Relaxed structures from a DFT study of the aqueous equilibrium [Fe(C6H5N3)(H2O)5]³⁺ ⇌ [Fe(C6H5N3)(OH)(H2O)4]²⁺ + H⁺; ligand, in any protonation state: benzotriazole

They can include metastable forms and fragments. Learned potentials proposed many of the starting structures.

A dissolved species (6 C, 1 Fe, 17 H, 3 N and 6 O atoms, charge +3, sextet), relaxed in B3LYP-D4 in a continuum of water:
33
pbc="F F F"
Fe 0.007 0.89 -1.353
C -0.86 -1.089 2.381
C -0.516 -1.888 3.482
C 0.803 -2.312 3.53
C 1.745 -1.958 2.526
C 1.403 -1.166 1.441
C 0.068 -0.728 1.381
N -0.625 0.044 0.474
N -1.868 0.16 0.847
N -2.025 -0.5 1.973
H -1.247 -2.156 4.245
H 1.132 -2.939 4.361
H 2.77 -2.324 2.616
H 2.13 -0.898 0.675
O -0.658 2.831 -0.75
O 0.105 1.789 -3.228
O 1.886 0.132 -2.108
O -2.148 1.017 -1.756
O 1.556 1.749 -0.166
O -0.463 -1.051 -2.145
H -2.943 -0.518 2.422
H -1.475 3.105 -1.201
H -0.021 3.559 -0.85
H -0.606 2.414 -3.452
H 0.22 1.213 -4.005
H 1.855 -0.235 -3.009
H 2.304 -0.56 -1.565
H -2.671 0.696 -0.994
H -2.476 0.549 -2.542
H 2.413 1.295 -0.1
H 1.333 2.053 0.731
H 0.194 -1.748 -1.97
H -1.323 -1.429 -1.892

A dissolved species (6 C, 1 Fe, 15 H, 3 N and 5 O atoms, charge +3, sextet), relaxed in B3LYP-D4 in a continuum of water:
30
pbc="F F F"
Fe 0.76 1.156 -1.996
C -0.884 -0.471 1.847
C -1.569 -0.449 3.073
C -1.585 -1.646 3.765
C -0.949 -2.824 3.272
C -0.274 -2.852 2.065
C -0.254 -1.64 1.356
N 0.288 -1.261 0.164
N 0.052 -0.006 -0.102
N -0.644 0.473 0.892
H -2.051 0.456 3.442
H -2.1 -1.698 4.726
H -1.002 -3.734 3.873
H 0.214 -3.747 1.679
O 1.547 -0.738 -2.381
O 1.328 2.063 -3.455
O 2.409 1.538 -0.8
O -0.292 2.65 -0.965
O -1.039 0.495 -2.788
H -1.821 0.328 -2.233
H 1.131 3.003 -3.605
H 1.205 -1.2 -3.167
H 2.342 1.58 0.17
H -1.087 2.99 -1.413
H 0.832 -1.806 -0.516
H 2.977 2.279 -1.074
H 2.518 -0.807 -2.417
H -1.354 0.978 -3.572
H 0.226 3.427 -0.692
H -0.925 1.46 0.853

A dissolved species (6 C, 1 Fe, 17 H, 3 N and 6 O atoms, charge +3, sextet), relaxed in B3LYP-D4 in a continuum of water:
33
pbc="F F F"
Fe 0.256 -0.074 1.546
C -1.284 -0.402 -2.457
C -1.189 -0.209 -3.844
C -0.062 0.47 -4.282
C 0.936 0.94 -3.384
C 0.841 0.748 -2.015
C -0.299 0.061 -1.561
N -0.722 -0.305 -0.304
N -1.859 -0.935 -0.378
N -2.208 -1.001 -1.646
H -1.957 -0.572 -4.528
H 0.069 0.651 -5.351
H 1.801 1.467 -3.791
H 1.603 1.104 -1.321
O 0.447 0.434 3.606
O 2.207 0.722 1.434
O 1.455 -1.634 0.555
O -0.176 -1.903 2.481
O -0.003 2.013 1.213
O -1.816 0.336 2.132
H -3.083 -1.461 -1.903
H 0.703 1.359 3.767
H 1.09 -0.109 4.095
H 2.366 1.52 1.968
H 2.95 0.119 1.615
H 2.085 -2.079 1.149
H 1.983 -1.334 -0.206
H -0.338 -2.661 1.892
H -0.886 -1.911 3.146
H 0.45 2.397 0.442
H -0.94 2.264 1.142
H -2.46 -0.252 1.697
H -1.96 0.237 3.089

A dissolved species (6 C, 1 Fe, 15 H, 3 N and 5 O atoms, charge +3, sextet), relaxed in B3LYP-D4 in a continuum of water:
30
pbc="F F F"
Fe -1.258 1.015 1.622
C 1.514 -0.333 -1.551
C 2.689 -0.349 -2.32
C 2.688 -1.231 -3.386
C 1.572 -2.068 -3.686
C 0.413 -2.058 -2.932
C 0.407 -1.164 -1.849
N -0.517 -0.859 -0.892
N -0.08 0.053 -0.068
N 1.126 0.373 -0.45
H 3.536 0.294 -2.083
H 3.571 -1.292 -4.026
H 1.642 -2.74 -4.544
H -0.444 -2.693 -3.153
O 0.593 1.943 1.94
O -1.877 2.337 0.552
O -2.221 1.624 3.325
O -2.654 -0.419 1.037
O -0.482 -0.559 2.808
H -1.369 2.822 -0.12
H -1.933 1.283 4.189
H 1.128 1.694 2.714
H -0.262 -1.419 2.411
H -2.874 -1.131 1.662
H -1.46 -1.237 -0.743
H 0.218 -0.368 3.454
H -2.409 2.573 3.437
H -3.495 -0.092 0.672
H 1.634 1.085 0.089
H 0.605 2.915 1.889

A dissolved species (6 C, 1 Fe, 15 H, 3 N and 5 O atoms, charge +3, sextet), relaxed in B3LYP-D4 in a continuum of water:
30
pbc="F F F"
Fe -0.831 1.413 0.266
C 0.925 -2.131 -1.341
C 1.726 -3.28 -1.265
C 2.329 -3.512 -0.037
C 2.142 -2.642 1.07
C 1.347 -1.507 0.992
C 0.735 -1.261 -0.248
N -0.102 -0.26 -0.697
N -0.417 -0.466 -1.95
N 0.183 -1.565 -2.341
H 1.862 -3.942 -2.121
H 2.967 -4.39 0.086
H 2.643 -2.878 2.012
H 1.204 -0.841 1.842
O -1.487 3.129 1.201
O -2.731 1.163 -0.468
O -1.357 0.34 1.917
O -0.375 2.522 -1.4
O 1.005 1.797 1.086
H 0.057 -1.889 -3.303
H -2.303 3.56 0.892
H -0.847 3.832 1.411
H -3.458 1.031 0.166
H -3.047 1.785 -1.147
H -1.615 -0.597 1.843
H -1.964 0.76 2.553
H -0.845 3.368 -1.508
H -0.366 2.089 -2.273
H 1.536 2.52 0.71
H 1.083 1.852 2.055

A dissolved species (6 C, 1 Fe, 15 H, 3 N and 5 O atoms, charge +3, sextet), relaxed in B3LYP-D4 in a continuum of water:
30
pbc="F F F"
Fe 1.184 0.883 -0.753
C -1.995 -0.537 1.71
C -2.91 -1.509 2.141
C -2.843 -2.73 1.485
C -1.907 -2.976 0.445
C -1.003 -2.012 0.021
C -1.064 -0.771 0.678
N -0.343 0.398 0.542
N -0.768 1.291 1.398
N -1.743 0.753 2.09
H -3.623 -1.311 2.941
H -3.529 -3.529 1.774
H -1.902 -3.957 -0.034
H -0.285 -2.202 -0.775
O 2.16 -0.865 -0.369
O 0.273 2.675 -1.151
O 2.671 1.368 -2.098
O 2.294 1.805 0.709
O 0.194 0.016 -2.32
H 3.085 -0.947 -0.661
H 3.146 1.406 0.959
H 2.443 1.495 -3.036
H 0.827 3.395 -1.502
H -0.308 0.6 -2.916
H -2.208 1.306 2.815
H 3.322 2.052 -1.862
H 2.429 2.767 0.655
H -0.343 3.073 -0.51
H 0.657 -0.637 -2.876
H 2.089 -1.302 0.498

A dissolved species (6 C, 1 Fe, 15 H, 3 N and 5 O atoms, charge +3, sextet), relaxed in B3LYP-D4 in a continuum of water:
30
pbc="F F F"
Fe 1.537 -0.209 -0.598
C -2.651 0.412 -0.038
C -3.807 0.535 0.747
C -3.622 0.404 2.116
C -2.343 0.163 2.683
C -1.2 0.043 1.905
C -1.377 0.172 0.517
N -0.501 0.116 -0.547
N -1.146 0.3 -1.67
N -2.414 0.474 -1.383
H -4.785 0.722 0.301
H -4.485 0.49 2.78
H -2.26 0.07 3.768
H -0.218 -0.14 2.341
O 1.864 1.094 0.934
O 1.244 -1.488 -2.173
O 3.559 -0.606 -0.672
O 1.864 1.315 -1.934
O 1.387 -1.754 0.737
H -3.083 0.632 -2.141
H 2.774 1.401 1.091
H 1.269 1.848 1.094
H 0.484 -1.358 -2.77
H 2.014 -1.697 -2.732
H 3.881 -1.502 -0.468
H 4.08 -0.272 -1.422
H 2.176 1.093 -2.83
H 2.377 2.086 -1.632
H 1.526 -2.661 0.409
H 1.856 -1.679 1.587

A dissolved species (6 C, 1 Fe, 15 H, 3 N and 5 O atoms, charge +3, sextet), relaxed in B3LYP-D4 in a continuum of water:
30
pbc="F F F"
Fe -0.032 0.41 2.174
C -0.072 -0.09 -2.198
C -0.29 0.265 -3.54
C 0.016 -0.713 -4.469
C 0.52 -1.994 -4.095
C 0.738 -2.349 -2.776
C 0.429 -1.361 -1.827
N 0.498 -1.317 -0.466
N 0.095 -0.169 0.004
N -0.246 0.568 -1.017
H -0.676 1.246 -3.816
H -0.13 -0.502 -5.53
H 0.739 -2.717 -4.883
H 1.122 -3.326 -2.48
O -1.978 -0.301 2.066
O 1.806 1.359 1.886
O -0.811 2.185 1.271
O -0.309 1.273 4.031
O 0.703 -1.168 2.676
H -2.17 -1.105 2.58
H 2.553 0.993 2.389
H -0.975 1.979 4.106
H -0.34 3.024 1.417
H 1.653 -1.363 2.733
H -0.595 1.517 -0.83
H 1.858 2.327 1.977
H -2.71 0.318 2.232
H -0.452 0.673 4.784
H -1.754 2.377 1.412
H 0.812 -2.04 0.192

A dissolved species (6 C, 1 Fe, 15 H, 3 N and 5 O atoms, charge +3, sextet), relaxed in B3LYP-D4 in a continuum of water:
30
pbc="F F F"
Fe 1.113 0.024 1.234
C -0.929 0.111 -2.512
C -2.073 0.032 -3.32
C -3.268 -0.189 -2.651
C -3.326 -0.325 -1.238
C -2.192 -0.246 -0.44
C -0.977 -0.024 -1.109
N 0.323 0.111 -0.668
N 1.124 0.312 -1.683
N 0.398 0.312 -2.775
H -2.018 0.139 -4.404
H -4.194 -0.262 -3.224
H -4.296 -0.498 -0.767
H -2.237 -0.348 0.643
O 2.599 -1.198 0.518
O 1.899 -0.116 3.134
O -0.338 1.263 1.943
O -0.021 -1.612 1.708
O 2.344 1.636 0.923
H 0.417 -2.48 1.744
H 2.179 2.447 1.436
H 2.907 -1.091 -0.4
H 2.742 0.324 3.341
H -0.78 1.916 1.372
H 0.853 0.455 -3.68
H -0.621 -1.557 2.473
H 1.895 -0.974 3.595
H 3.391 -1.318 1.072
H -0.221 1.669 2.82
H 3.306 1.488 0.915

A dissolved species (6 C, 1 Fe, 15 H, 3 N and 5 O atoms, charge +3, sextet), relaxed in B3LYP-D4 in a continuum of water:
30
pbc="F F F"
Fe -0.372 -0.587 1.511
C -0.406 1.01 -2.447
C 0.207 1.46 -3.625
C 1.594 1.417 -3.635
C 2.341 0.947 -2.522
C 1.732 0.502 -1.358
C 0.327 0.54 -1.338
N -0.606 0.185 -0.386
N -1.814 0.408 -0.835
N -1.71 0.895 -2.048
H -0.376 1.819 -4.474
H 2.131 1.754 -4.524
H 3.431 0.938 -2.589
H 2.304 0.141 -0.505
O 1.046 0.823 1.956
O 1.086 -1.875 0.905
O -1.878 0.659 2.131
O -0.153 -1.27 3.443
O -1.766 -2.067 1.218
H -2.558 1.136 -2.567
H 0.773 1.586 2.495
H 1.911 0.527 2.292
H 1.345 -2.592 1.511
H 1.098 -2.237 0.001
H -2.571 0.918 1.496
H -2.322 0.446 2.972
H 0.15 -0.659 4.138
H -0.85 -1.828 3.831
H -1.477 -2.995 1.272
H -2.619 -2.001 1.682

A dissolved species with 12 outer waters (6 C, 1 Fe, 39 H, 3 N and 17 O atoms, charge +3, sextet), relaxed in B3LYP-D4 in a continuum of water:
66
pbc="F F F"
Fe -0.023 0.277 0.175
C 1.364 -3.639 -1.06
C 2.004 -4.863 -0.803
C 2.526 -5.016 0.471
C 2.419 -3.994 1.455
C 1.786 -2.788 1.201
C 1.251 -2.62 -0.091
N 0.573 -1.584 -0.693
N 0.284 -1.915 -1.923
N 0.744 -3.124 -2.162
H 2.083 -5.639 -1.565
H 3.038 -5.945 0.732
H 2.852 -4.171 2.442
H 1.706 -2.009 1.956
O -0.722 1.898 1.234
O -1.773 0.232 -0.894
O -0.759 -0.879 1.669
O 0.726 1.364 -1.371
O 1.764 0.527 1.075
H 0.607 -3.555 -3.111
H -1.686 2.125 1.14
H -0.187 2.743 1.276
H -2.591 -0.048 -0.396
H -1.999 1.111 -1.299
H -1.431 -1.599 1.529
H -0.945 -0.426 2.532
H 0.51 2.344 -1.35
H 0.468 1.049 -2.287
H 2.273 1.354 0.839
H 1.809 0.412 2.075
O -3.359 2.3 0.975
H -3.713 1.384 0.976
H -3.857 2.792 1.646
O 3.038 2.806 0.506
H 3.929 2.932 0.864
H 3.065 3.128 -0.434
O 0.762 4.082 1.261
H 1.681 3.738 1.139
H 0.777 4.677 2.025
O -2.68 -2.704 1.358
H -2.565 -3.355 0.646
H -2.883 -3.223 2.153
O -3.954 -0.395 0.522
H -4.75 -0.588 0.003
H -3.67 -1.255 0.909
O 0.027 0.303 -3.702
H -0.879 0.55 -3.945
H -0.053 -0.576 -3.272
O 0.029 3.924 -1.416
H -0.923 3.692 -1.514
H 0.146 4.2 -0.482
O 1.827 0.278 3.693
H 0.877 0.371 3.927
H 2.073 -0.618 3.971
O 2.859 3.845 -2.006
H 3.078 3.229 -2.722
H 1.888 3.944 -2.051
O 0.414 -4.272 -4.626
H -0.513 -4.442 -4.858
H 0.754 -3.73 -5.356
O -2.479 2.755 -1.593
H -3.137 2.937 -2.282
H -2.961 2.806 -0.736
O -0.912 0.671 3.83
H -1.578 0.735 4.531
H -1.028 1.454 3.26

A dissolved species (6 C, 1 Fe, 14 H, 3 N and 5 O atoms, charge +2, sextet), relaxed in B3LYP-D4 in a continuum of water:
29
pbc="F F F"
Fe 1.451 0.983 -0.45
C -2.272 -1.185 0.114
C -3.173 -1.949 0.874
C -2.782 -2.222 2.175
C -1.547 -1.757 2.706
C -0.66 -1.003 1.955
C -1.046 -0.717 0.632
N -0.435 -0.017 -0.384
N -1.189 -0.038 -1.446
N -2.281 -0.723 -1.171
H -4.117 -2.303 0.458
H -3.44 -2.813 2.816
H -1.294 -2.006 3.739
H 0.286 -0.645 2.358
O 1.797 1.14 1.334
O 2.347 -0.917 -0.632
O 1.148 0.853 -2.577
O 0.483 2.846 -0.54
O 3.271 1.888 -1.048
H -2.995 -0.846 -1.892
H 2.311 0.484 1.831
H 3.153 -1.054 -0.105
H 2.564 -1.194 -1.539
H 0.215 0.638 -2.779
H 1.375 1.63 -3.114
H -0.145 2.97 -1.273
H 0.012 3.115 0.268
H 3.316 2.337 -1.909
H 3.647 2.508 -0.401

A dissolved species (6 C, 1 Fe, 14 H, 3 N and 5 O atoms, charge +2, sextet), relaxed in B3LYP-D4 in a continuum of water:
29
pbc="F F F"
Fe 1.416 -0.778 0.704
C -2.011 1.522 -0.641
C -3.138 1.732 -1.45
C -3.417 0.728 -2.364
C -2.612 -0.44 -2.473
C -1.5 -0.644 -1.673
C -1.205 0.368 -0.741
N -0.207 0.505 0.197
N -0.357 1.632 0.835
N -1.417 2.248 0.354
H -3.75 2.63 -1.36
H -4.282 0.832 -3.023
H -2.884 -1.196 -3.212
H -0.879 -1.536 -1.748
O 1.184 -2.124 -0.508
O 0.142 -1.638 2.142
O 1.922 0.793 2.092
O 2.679 0.321 -0.575
O 3.044 -1.726 1.672
H -1.69 3.156 0.736
H 1.691 -2.177 -1.334
H -0.235 -1.031 2.802
H 0.524 -2.378 2.646
H 2.016 0.525 3.022
H 1.234 1.489 2.073
H 3.195 -0.193 -1.22
H 3.3 0.935 -0.148
H 3.735 -1.165 2.063
H 3.505 -2.39 1.133

A dissolved species (6 C, 1 Fe, 14 H, 3 N and 5 O atoms, charge +2, sextet), relaxed in B3LYP-D4 in a continuum of water:
29
pbc="F F F"
Fe 1.603 -0.194 0.543
C -2.208 0.751 -1.25
C -3.61 0.825 -1.232
C -4.219 0.405 -0.06
C -3.471 -0.07 1.053
C -2.087 -0.139 1.033
C -1.457 0.287 -0.15
N -0.135 0.352 -0.527
N -0.043 0.805 -1.746
N -1.26 1.048 -2.189
H -4.176 1.188 -2.09
H -5.308 0.437 0.016
H -4.009 -0.389 1.948
H -1.509 -0.502 1.883
O 1.026 0.257 2.215
O 0.924 -2.18 0.57
O 2.492 1.674 0.181
O 3.48 -0.956 1.192
O 2.366 -0.698 -1.422
H 1.917 -0.212 -2.138
H 4.192 -0.298 1.268
H 1.343 -2.797 -0.054
H 3.234 1.716 -0.445
H 1.474 -0.041 3.023
H 3.849 -1.69 0.672
H -1.387 1.413 -3.135
H 0.91 -2.625 1.434
H 2.754 2.188 0.963
H 3.317 -0.555 -1.555

A dissolved species (6 C, 1 Fe, 14 H, 3 N and 5 O atoms, charge +2, sextet), relaxed in B3LYP-D4 in a continuum of water:
29
pbc="F F F"
Fe -1.257 -0.938 1.208
C 0.952 1.494 -1.675
C 2.119 1.893 -2.345
C 3.281 1.233 -1.977
C 3.289 0.216 -0.983
C 2.136 -0.177 -0.323
C 0.949 0.486 -0.688
N -0.353 0.362 -0.257
N -1.11 1.206 -0.901
N -0.355 1.884 -1.743
H 2.105 2.674 -3.107
H 4.222 1.498 -2.465
H 4.237 -0.267 -0.736
H 2.141 -0.956 0.439
O -2.125 -1.979 2.429
O -0.118 -2.525 0.44
O 0.32 -0.441 2.502
O -2.716 -1.255 -0.309
O -2.303 0.824 1.782
H -0.78 2.597 -2.339
H -3.057 -1.89 2.688
H -0.494 -3.407 0.601
H 0.149 -2.509 -0.495
H 0.782 0.408 2.392
H 0.101 -0.512 3.447
H -3.587 -1.53 0.026
H -2.882 -0.51 -0.914
H -3.15 0.658 2.23
H -2.492 1.464 1.073

A dissolved species (6 C, 1 Fe, 14 H, 3 N and 5 O atoms, charge +2, sextet), relaxed in B3LYP-D4 in a continuum of water:
29
pbc="F F F"
Fe -0.245 1.552 -0.233
C -0.739 -2.468 0.87
C -0.343 -3.807 0.988
C 0.919 -4.135 0.493
C 1.756 -3.162 -0.1
C 1.369 -1.827 -0.22
C 0.1 -1.496 0.28
N -0.604 -0.32 0.339
N -1.804 -0.591 0.93
N -1.906 -1.836 1.249
H -0.994 -4.554 1.446
H 1.273 -5.166 0.562
H 2.736 -3.466 -0.475
H 2.015 -1.08 -0.679
O -0.222 3.613 -0.724
O 1.743 1.43 -0.753
O -2.235 1.93 0.265
O -0.661 1.135 -2.234
O 0.463 2.126 1.651
H 0.526 3.915 -1.267
H -1.023 3.983 -1.133
H 2.013 1.525 -1.683
H 2.414 1.873 -0.205
H -2.536 1.093 0.707
H -2.402 2.662 0.884
H -0.856 1.888 -2.819
H -1.32 0.448 -2.434
H 0.447 3.075 1.864
H 0.116 1.659 2.43

A dissolved species (6 C, 1 Fe, 14 H, 3 N and 5 O atoms, charge +2, sextet), relaxed in B3LYP-D4 in a continuum of water:
29
pbc="F F F"
Fe -1.364 -0.597 1.335
C 2.176 0.763 -0.875
C 2.876 1.104 -2.043
C 2.166 0.985 -3.228
C 0.815 0.543 -3.256
C 0.125 0.209 -2.101
C 0.833 0.329 -0.89
N 0.483 0.086 0.419
N 1.501 0.333 1.196
N 2.51 0.736 0.449
H 3.913 1.439 -2.012
H 2.657 1.235 -4.171
H 0.309 0.465 -4.221
H -0.908 -0.132 -2.125
O -1.328 -2.108 -0.119
O -0.07 -1.628 2.636
O -2.396 0.615 -0.043
O -1.244 1.158 2.503
O -2.837 -1.267 2.197
H -0.424 -1.808 3.524
H -0.378 1.578 2.642
H -1.829 -2.912 0.098
H -3.735 -1.029 1.913
H -2.933 0.149 -0.707
H 3.399 0.977 0.891
H -2.973 1.29 0.353
H -1.665 1.104 3.377
H -0.485 -2.401 -0.506
H 0.803 -1.213 2.764

A dissolved species (6 C, 1 Fe, 14 H, 3 N and 5 O atoms, charge +2, sextet), relaxed in B3LYP-D4 in a continuum of water:
29
pbc="F F F"
Fe 0.165 -1.803 -0.047
C -0.441 2.481 -0.443
C -0.315 3.806 0.001
C 0.341 3.977 1.21
C 0.855 2.878 1.952
C 0.729 1.57 1.513
C 0.062 1.383 0.288
N -0.24 0.256 -0.442
N -0.87 0.595 -1.531
N -0.999 1.906 -1.55
H -0.711 4.644 -0.575
H 0.471 4.986 1.608
H 1.364 3.077 2.897
H 1.12 0.723 2.076
O -1.885 -2.141 0.345
O 2.13 -1.459 -0.704
O 0.591 -1.706 1.723
O -0.382 -2.041 -2.107
O 0.509 -3.889 -0.17
H -2.503 -1.895 -0.364
H -1.471 2.355 -2.337
H -2.227 -1.73 1.157
H 2.83 -1.928 -0.218
H 2.298 -1.621 -1.648
H -0.066 -1.628 2.434
H -0.964 -2.784 -2.338
H -0.811 -1.232 -2.453
H 0.132 -4.391 -0.912
H 0.289 -4.388 0.634

A dissolved species (6 C, 1 Fe, 14 H, 3 N and 5 O atoms, charge +2, sextet), relaxed in B3LYP-D4 in a continuum of water:
29
pbc="F F F"
Fe -0.103 1.482 0.938
C 0.795 -1.618 -1.922
C 0.462 -2.78 -2.635
C -0.782 -3.323 -2.355
C -1.664 -2.738 -1.406
C -1.332 -1.59 -0.703
C -0.071 -1.03 -0.979
N 0.582 0.08 -0.488
N 1.749 0.196 -1.056
N 1.892 -0.801 -1.907
H 1.145 -3.223 -3.362
H -1.099 -4.228 -2.878
H -2.632 -3.212 -1.228
H -2.006 -1.14 0.025
O -1.79 1.674 0.267
O -0.457 2.85 2.536
O 0.735 3.07 -0.15
O -0.553 -0.133 2.226
O 1.846 1.379 1.826
H 1.692 3.035 -0.321
H 2.751 -0.875 -2.454
H -2.565 1.888 0.81
H -1.392 3.089 2.651
H -0.139 2.581 3.415
H 0.311 3.279 -0.999
H -0.109 -0.128 3.091
H -1.498 -0.277 2.403
H 2.069 1.989 2.548
H 2.164 0.504 2.103

A dissolved species (6 C, 1 Fe, 14 H, 3 N and 5 O atoms, charge +2, sextet), relaxed in B3LYP-D4 in a continuum of water:
29
pbc="F F F"
Fe -0.083 1.208 -1.185
C -0.446 -2.194 1.443
C -0.239 -2.851 2.666
C 0.43 -2.121 3.636
C 0.879 -0.791 3.405
C 0.672 -0.144 2.197
C -0.01 -0.874 1.206
N -0.382 -0.566 -0.083
N -0.99 -1.585 -0.624
N -1.037 -2.556 0.265
H -0.585 -3.871 2.835
H 0.621 -2.578 4.609
H 1.403 -0.269 4.208
H 1.015 0.874 2.016
O -0.244 2.381 0.205
O 1.991 0.95 -1.041
O 0.094 -0.142 -2.87
O 0.303 2.657 -2.699
O -2.106 1.303 -1.738
H -1.483 -3.442 0.019
H -0.111 3.336 0.095
H 2.509 1.685 -0.672
H 2.461 0.648 -1.838
H -0.152 0.226 -3.735
H -0.406 -0.972 -2.774
H 1.17 3.093 -2.633
H -0.352 3.374 -2.763
H -2.586 2.111 -1.489
H -2.338 1.112 -2.662

A dissolved species with 12 outer waters (6 C, 1 Fe, 38 H, 3 N and 17 O atoms, charge +2, sextet), relaxed in B3LYP-D4 in a continuum of water:
65
pbc="F F F"
Fe 0.001 0.039 0.297
C -4.179 0.842 -0.547
C -5.551 0.623 -0.341
C -5.876 -0.307 0.634
C -4.881 -0.998 1.379
C -3.528 -0.78 1.177
C -3.185 0.166 0.192
N -1.975 0.625 -0.274
N -2.174 1.5 -1.221
N -3.473 1.646 -1.397
H -6.309 1.155 -0.918
H -6.928 -0.521 0.838
H -5.199 -1.722 2.132
H -2.763 -1.307 1.745
O -0.425 -0.069 2.112
O -0.486 -1.91 -0.155
O 0.592 2.017 0.29
O 1.989 -0.585 0.618
O 0.371 0.162 -1.835
H -0.168 0.857 -2.248
H 2.608 0.13 0.94
H 0.029 -2.374 -0.863
H 1.391 2.212 -0.274
H 0.067 -0.761 2.598
H 2.465 -1.092 -0.095
H -3.826 2.316 -2.121
H -0.522 -2.561 0.609
H 0.827 2.404 1.184
H 1.297 0.282 -2.179
O 3.194 -1.981 -1.33
H 2.478 -2.624 -1.569
H 3.982 -2.503 -1.118
O 3.4 5.006 -1.926
H 2.595 5.398 -2.302
H 4.048 5.048 -2.647
O 2.925 0.344 -2.671
H 3.102 0.311 -3.623
H 3.192 -0.533 -2.301
O -4.45 3.398 -3.291
H -4.233 3.136 -4.2
H -4.104 4.301 -3.207
O 3.55 1.417 1.456
H 4.487 1.23 1.616
H 3.509 1.91 0.599
O 0.801 -5.563 -0.001
H 0.249 -6.322 -0.247
H 1.648 -5.951 0.274
O 1.006 -3.484 -1.791
H 0.733 -3.732 -2.688
H 0.947 -4.306 -1.245
O 2.916 2.485 -0.949
H 3.033 1.807 -1.652
H 3.104 3.368 -1.35
O -0.414 -3.724 1.769
H 0.302 -3.302 2.296
H 0.025 -4.436 1.256
O 1.469 3.01 2.594
H 2.272 2.455 2.545
H 0.868 2.586 3.253
O 1.463 -2.085 2.921
H 2.146 -2.135 3.606
H 1.877 -1.646 2.146
O -0.469 1.75 4.089
H -0.564 1.093 3.349
H -1.277 2.283 4.063
